Relaxed point defects in CrO3 (Ama2)

Each is one defect in a periodic cell, named by the atoms that it adds and removes. Nearby atoms may have rearranged, and its site needn't be the most stable one. Unless it was free, the lattice is the bulk crystal's, which may come from another functional.

P in place of one Cr atom (Cr15O48P, charge +1), loosely relaxed in r2SCAN+rVV10:
64
Lattice="-5.684 -8.2534 0 5.684 -8.2534 0 -5.684 0 9.3642" pbc="T T T"
P -4.264 -7.499 0.25
O -1.338 -10.513 0.424
O -5.518 -8.39 0.437
O -3.011 -8.392 0.443
O -0.05 -8.177 0.369
O 2.889 -8.181 0.362
O -1.5 -2.258 0.422
O 1.421 -5.942 0.486
O 1.425 -11.805 0.779
O -1.331 -13.357 0.905
O -1.505 -5.107 0.909
O 1.422 -3.115 0.915
O -4.265 -6.624 1.68
Cr 1.424 -11.563 2.325
Cr -1.377 -13.243 2.464
Cr -4.261 -11.584 2.466
Cr -1.46 -4.992 2.467
O 1.423 -10.017 2.615
O -4.265 -7.642 2.718
O -2.849 -12.464 2.968
O -0.011 -12.299 2.997
O -1.415 -9.292 3.031
O 0.014 -4.215 2.971
O -2.824 -4.045 2.998
O -1.433 -1.046 3.035
O -1.289 -14.696 3.073
O 1.423 -7.133 3.148
O -1.548 -6.445 3.077
O -4.263 -10.173 3.172
Cr -4.265 -7.488 4.417
Cr -7.108 -9.143 4.592
Cr -1.422 -9.14 4.588
Cr 1.42 -7.42 4.688
O -4.268 -5.989 4.8
O -5.642 -8.236 5.066
O -2.887 -8.233 5.067
O -7.058 -10.574 5.226
O -1.468 -10.572 5.218
O -8.524 -8.325 5.155
O -0.006 -8.323 5.152
O -4.258 -3.086 5.405
O -4.263 -14.31 5.46
O -1.469 -13.36 5.532
O -1.373 -5.107 5.534
O -4.263 -11.343 5.624
Cr -4.26 -3.171 6.975
Cr -7.096 -4.925 7.09
Cr -1.428 -4.928 7.092
Cr -4.263 -11.495 7.183
O -5.668 -4.021 7.534
O -2.854 -4.022 7.538
O -4.268 -7.194 7.64
O -4.26 -1.71 7.56
O -5.708 -12.335 7.666
O -2.814 -12.329 7.665
O -7.157 -9.152 7.657
O -1.37 -9.158 7.65
O -4.266 -10.056 7.829
O -1.493 -6.351 7.753
O -7.032 -6.347 7.752
O -4.262 -14.753 8.562
Cr -7.142 -9.059 9.217
Cr -1.385 -9.06 9.209
Cr -4.265 -7.368 9.2

P in place of one Cr atom (Cr15O48P, charge +3), loosely relaxed in r2SCAN+rVV10:
64
Lattice="-5.684 -8.2534 0 5.684 -8.2534 0 -5.684 0 9.3642" pbc="T T T"
Cr -1.473 -9.126 0.043
Cr 4.311 -9.115 0.031
O -4.24 -6.129 0.425
O -1.355 -10.617 0.493
O -0.03 -8.285 0.47
O 2.862 -8.284 0.465
O -1.473 -2.35 0.493
O 1.417 -6.011 0.644
O 1.424 -11.316 0.731
O -1.357 -13.387 0.772
O -5.578 -8.389 0.831
O -1.469 -5.124 0.765
O 1.423 -3.122 0.817
O -2.953 -8.423 0.86
P -4.258 -7.671 0.97
Cr -1.385 -13.222 2.335
Cr 1.425 -11.442 2.296
Cr -1.45 -4.969 2.33
Cr -4.262 -11.562 2.374
O -4.269 -7.288 2.531
O 0.009 -12.315 2.835
O -2.844 -4.064 2.831
O -2.835 -12.425 2.865
O 1.426 -9.996 2.915
O -0.002 -4.173 2.869
O -1.308 -14.662 2.979
O -4.262 -10.119 3.033
O -1.531 -6.412 2.965
O -1.273 -9.434 3.093
O -1.558 -1.185 3.098
O 1.42 -7.021 3.302
Cr -4.264 -7.403 4.25
Cr -7.109 -9.134 4.627
Cr -1.416 -9.136 4.622
Cr 1.419 -7.41 4.817
O -4.263 -5.958 4.802
O -5.621 -8.156 4.88
O -2.905 -8.157 4.871
O -8.504 -8.313 5.231
O -0.025 -8.313 5.232
O -4.258 -11.552 5.368
O -6.961 -10.494 5.39
O -1.562 -10.498 5.381
O -1.383 -13.326 5.497
O -1.462 -5.066 5.497
O -4.27 -3.16 5.52
O -4.266 -14.349 5.684
Cr -4.262 -11.515 6.938
Cr -7.117 -4.945 7.061
Cr -1.414 -4.936 7.061
Cr -4.269 -3.269 7.088
O -4.268 -10.009 7.397
O -5.682 -12.307 7.556
O -2.837 -12.301 7.558
O -5.683 -4.141 7.625
O -2.842 -4.119 7.624
O -7.197 -6.405 7.659
O -1.342 -6.393 7.663
O -4.279 -1.805 7.677
O -1.219 -9.12 7.846
O -4.275 -7.199 7.767
O -7.331 -9.121 7.86
O -9.912 -6.972 8.646
Cr -4.269 -7.419 9.317

P in place of one Cr atom (Cr15O48P, atomic moments summing to 0.9 μB), loosely relaxed in r2SCAN+rVV10:
64
Lattice="-5.684 -8.2534 0 5.684 -8.2534 0 -5.684 0 9.3642" pbc="T T T"
Cr -1.497 -9.084 0.049
Cr 4.34 -9.093 0.046
P -4.266 -7.509 0.041
Cr 1.424 -7.434 0.05
O 2.897 -8.252 0.549
O -5.503 -8.328 0.552
O -3.02 -8.318 0.554
O -0.05 -8.243 0.55
O -4.268 -6.12 0.621
O -1.478 -13.313 0.729
O 1.423 -11.464 0.695
O -1.445 -10.529 0.656
O 1.431 -6.001 0.691
O -1.367 -5.067 0.733
O -1.394 -2.282 0.658
O 1.425 -3.173 0.768
Cr -1.434 -13.228 2.292
Cr 1.421 -11.553 2.258
Cr -4.261 -11.527 2.332
Cr -1.408 -4.973 2.296
O 0.001 -12.393 2.821
O 1.418 -10.092 2.839
O -2.84 -4.133 2.824
O -1.431 -14.689 2.872
O -2.839 -12.374 2.879
O -4.263 -10.071 2.926
O -1.411 -6.431 2.883
O 0.001 -4.122 2.877
O -1.401 -9.213 3.145
O -4.27 -7.228 3.131
O -1.456 -0.968 3.149
O 1.412 -7.299 3.184
Cr -7.113 -9.095 4.711
Cr -1.428 -9.092 4.707
Cr -4.27 -7.376 4.69
Cr 1.413 -7.4 4.747
O -5.688 -8.234 5.227
O -2.852 -8.234 5.228
O -4.271 -14.199 5.34
O -7.094 -10.54 5.329
O -1.446 -10.541 5.319
O -8.528 -8.251 5.279
O -0.014 -8.251 5.279
O -4.272 -5.938 5.327
O -1.423 -13.385 5.423
O -4.269 -11.39 5.43
O -1.422 -5.132 5.425
O -4.268 -3.096 5.4
Cr -4.266 -11.524 6.991
Cr -7.1 -4.975 6.983
Cr -1.429 -4.977 6.984
Cr -4.266 -3.242 6.96
O -5.691 -12.377 7.521
O -2.841 -12.377 7.519
O -5.684 -4.095 7.5
O -2.848 -4.098 7.498
O -4.265 -10.078 7.611
O -7.069 -6.408 7.624
O -1.458 -6.41 7.624
O -4.264 -1.801 7.595
O -4.266 -15.534 7.918
O -7.181 -9.219 7.857
O -1.351 -9.232 7.854
O -4.261 -7.267 7.858

P in place of one Cr atom (Cr15O48P, charge +2, atomic moments summing to 0.8 μB), loosely relaxed in r2SCAN+rVV10:
64
Lattice="-5.684 -8.2534 0 5.684 -8.2534 0 -5.684 0 9.3642" pbc="T T T"
O -4.27 -6.316 0.192
O -1.331 -10.607 0.395
O -0.042 -8.272 0.356
O 2.878 -8.272 0.352
O -1.516 -2.353 0.402
O 1.418 -6.032 0.522
O -5.548 -8.457 0.757
O -2.984 -8.454 0.757
O -1.398 -13.31 0.921
O 1.422 -11.555 0.862
O -1.441 -5.057 0.918
O 1.419 -3.201 0.868
P -4.267 -7.735 1.041
Cr -4.265 -11.487 2.43
Cr 1.422 -11.542 2.426
Cr -1.432 -13.204 2.48
O -4.267 -7.173 2.496
Cr -1.41 -4.954 2.477
O 1.425 -10.052 2.933
O 0.002 -12.373 3.016
O -2.848 -12.318 2.994
O -4.27 -9.985 2.956
O -1.247 -9.402 2.996
O -2.842 -4.123 3.013
O 0.008 -4.072 2.994
O -1.589 -1.136 2.996
O -1.429 -14.668 3.071
O -1.412 -6.42 3.065
O 1.423 -7.078 3.182
Cr -4.264 -7.431 4.245
Cr -7.14 -9.142 4.535
Cr -1.384 -9.147 4.533
Cr 1.421 -7.407 4.711
O -5.627 -8.196 4.819
O -2.902 -8.206 4.806
O -4.257 -6.017 4.864
O -7.012 -10.526 5.25
O -8.51 -8.313 5.169
O -0.018 -8.311 5.166
O -1.506 -10.528 5.255
O -4.264 -14.317 5.517
O -4.258 -11.363 5.499
O -1.376 -13.366 5.595
O -1.459 -5.113 5.59
O -4.261 -3.263 5.553
Cr -4.26 -11.441 7.065
Cr -1.401 -4.944 7.149
Cr -4.259 -3.291 7.122
Cr -7.118 -4.941 7.153
O -5.686 -12.271 7.615
O -2.833 -12.266 7.618
O -4.268 -7.199 7.638
O -4.265 -9.976 7.65
O -7.338 -9.128 7.747
O -5.681 -4.12 7.7
O -2.839 -4.122 7.698
O -4.258 -1.809 7.654
O -1.187 -9.133 7.75
O -7.203 -6.367 7.814
O -1.319 -6.371 7.808
O -4.262 -14.976 8.264
Cr -4.267 -7.431 9.189
Cr -7.163 -9.124 9.295
Cr -1.369 -9.125 9.298
